Relaxed surfaces of CdO2 (Pa-3)

Miller indices refer to the conventional cell with roughly a = 5.3 Å. A slab's termination, or an adsorbate's site, needn't be the most stable one. Unless it was free, the lattice is the bulk crystal's, which may come from another functional.

A (100) slab (8 Cd and 16 O atoms), relaxed in PBEsol:
24
Lattice="5.2992 0 0 0 5.2992 0 0 0 23.1825" pbc="T T F"
O 2.2 2.157 7.184
O 0.45 4.807 7.184
Cd 0.045 2.647 7.665
Cd 2.605 5.297 7.665
O 4.864 0.404 7.963
O 3.085 3.054 7.963
O 2.214 0.46 9.87
O 0.436 3.11 9.87
Cd 5.282 0.033 10.24
Cd 2.667 2.683 10.24
O 4.877 2.247 10.709
O 3.072 4.896 10.709
O 2.227 2.247 12.474
O 0.422 4.896 12.474
Cd 2.632 0.033 12.942
Cd 0.018 2.683 12.942
O 4.863 0.46 13.313
O 3.085 3.11 13.313
O 2.214 0.404 15.219
O 0.436 3.054 15.219
Cd 2.694 2.647 15.517
Cd 5.254 5.297 15.517
O 4.849 2.157 15.999
O 3.099 4.807 15.999

A (511) slab (44 Cd and 88 O atoms), relaxed in PBEsol with the first 48 atoms held:
132
Lattice="7.4941 0 0 3.7471 19.4703 0 0 0 25.5981" pbc="T T F"
O 1.874 0.337 11.105
O 7.494 6.234 11.303
O 8.098 9.491 11.269
O 8.764 19.226 11.269
Cd 1.874 7.572 11.368
Cd 5.621 7.572 11.368
O 3.747 8.91 11.434
Cd 3.747 17.307 11.368
Cd 7.494 17.307 11.368
O 3.143 5.653 11.468
O 6.224 15.388 11.468
O 9.368 14.807 11.632
O 9.368 16.201 12.125
O 3.747 2.628 12.323
O 4.351 5.885 12.289
O 5.017 15.62 12.289
Cd 1.874 3.966 12.388
Cd 5.621 3.966 12.388
Cd 3.747 13.701 12.388
Cd 7.494 13.701 12.388
O 6.89 2.047 12.487
O 7.494 5.304 12.453
O 2.477 11.782 12.487
O 5.621 11.201 12.652
O 5.621 12.596 13.145
O 0.604 2.28 13.309
O 8.764 12.015 13.309
O 3.747 18.493 13.343
Cd 1.874 0.361 13.408
Cd 5.621 0.361 13.408
Cd 3.747 10.096 13.408
Cd 7.494 10.096 13.408
O 3.747 1.699 13.473
O 6.224 8.177 13.507
O 6.89 17.912 13.507
O 1.874 7.596 13.672
O 1.874 8.99 14.164
O 5.017 8.409 14.329
O 8.098 18.144 14.329
Cd 3.747 6.49 14.428
Cd 7.494 6.49 14.428
O 7.494 14.887 14.363
Cd 5.621 16.225 14.428
Cd 9.368 16.225 14.428
O 2.477 4.571 14.527
O 3.143 14.306 14.527
O 3.747 17.563 14.493
O 5.621 3.99 14.691
O 3.752 1.482 7.242
O 5.511 13.464 7.219
O 6.928 0.391 7.322
O 7.508 3.575 7.299
Cd 5.816 2.337 7.41
Cd 1.743 2.41 7.439
O 2.509 10.485 7.358
Cd 3.922 12.129 7.454
Cd 7.189 12.189 7.513
O 5.644 9.402 7.552
O 8.734 10.686 8.09
O 5.603 10.76 8.12
O 0.582 0.607 8.229
O 3.724 17.063 8.212
O 3.745 0.388 8.255
Cd 3.745 8.674 8.344
O 6.911 16.519 8.328
O 6.241 6.687 8.394
Cd 7.488 8.555 8.4
Cd 5.629 18.293 8.358
Cd 9.4 18.4 8.357
O 1.942 6.155 8.532
Cd 7.512 4.972 9.046
O 1.922 7.565 8.981
Cd 5.626 14.761 9.04
O 5.043 6.941 9.211
O 8.11 16.754 9.159
O 7.627 13.538 9.279
O 3.777 16.114 9.346
O 2.523 3.164 9.445
Cd 3.731 5.113 9.384
O 3.098 12.916 9.449
Cd 9.416 14.888 9.412
O 5.594 2.528 9.678
O 5.591 3.962 10.033
O 1.299 3.397 10.243
O 4.347 13.132 10.22
O 3.718 9.858 10.3
Cd 3.736 1.431 10.363
Cd 7.514 1.474 10.354
Cd 5.603 11.202 10.388
Cd 9.351 11.189 10.356
O 7.531 12.558 10.387
O 6.879 9.285 10.469
O 9.989 19.014 10.474
O 5.631 18.407 10.644
O 5.637 5.407 15.068
O 1.249 4.803 15.293
O 4.381 14.53 15.279
O 3.736 11.251 15.414
O 7.43 13.89 15.425
Cd 7.487 2.874 15.485
Cd 5.595 12.571 15.485
O 6.183 0.973 15.576
O 6.914 10.636 15.587
Cd 3.733 2.978 15.728
Cd 9.399 12.668 15.75
O 1.827 0.376 15.774
O 1.827 1.778 16.167
O 4.961 1.189 16.324
Cd 5.618 9.029 16.443
Cd 1.885 9.078 16.443
O 8.122 10.867 16.372
Cd 3.727 18.756 16.444
Cd 7.463 18.807 16.417
O 7.51 7.69 16.487
O 3.771 10.291 16.512
O 3.171 7.265 16.624
O 6.225 16.884 16.64
O 9.359 16.554 16.758
O 9.329 17.939 17.184
O 4.949 17.058 17.31
O 3.761 4.39 17.395
Cd 1.952 5.433 17.416
Cd 5.542 5.483 17.402
O 4.393 7.443 17.38
Cd 7.721 15.075 17.379
Cd 3.684 15.194 17.404
O 7.504 6.61 17.453
O 9.518 13.924 17.521
O 6.973 3.734 17.591
O 5.703 12.97 17.687
O 5.716 14.289 17.969
O 8.045 3.963 18.348
